Relaxed crystal structures

PaC2 (I4/mmm), relaxed in r2SCAN:
{"group": "I4/mmm", "cell": {"a": 3.623, "c": 6.096}, "sites": [["Pa", "2a", 0, 0, 0], ["C", "4e", 0, 0, 0.3884]]}

CeC2 (I4/mmm), no spin, relaxed in r2SCAN:
{"group": "I4/mmm", "cell": {"a": 3.768, "c": 6.298}, "sites": [["Ce", "2a", 0, 0, 0], ["C", "4e", 0, 0, 0.3965]]}

LaC2 (Immm), relaxed in r2SCAN:
{"group": "Immm", "cell": {"a": 3.865, "b": 6.817, "c": 11.212}, "sites": [["La", "2a", 0, 0, 0], ["La", "4j", 0.5, 0, 0.3006], ["C", "4h", 0, 0.2297, 0.5], ["C", "8l", 0, 0.2531, 0.3823]]}
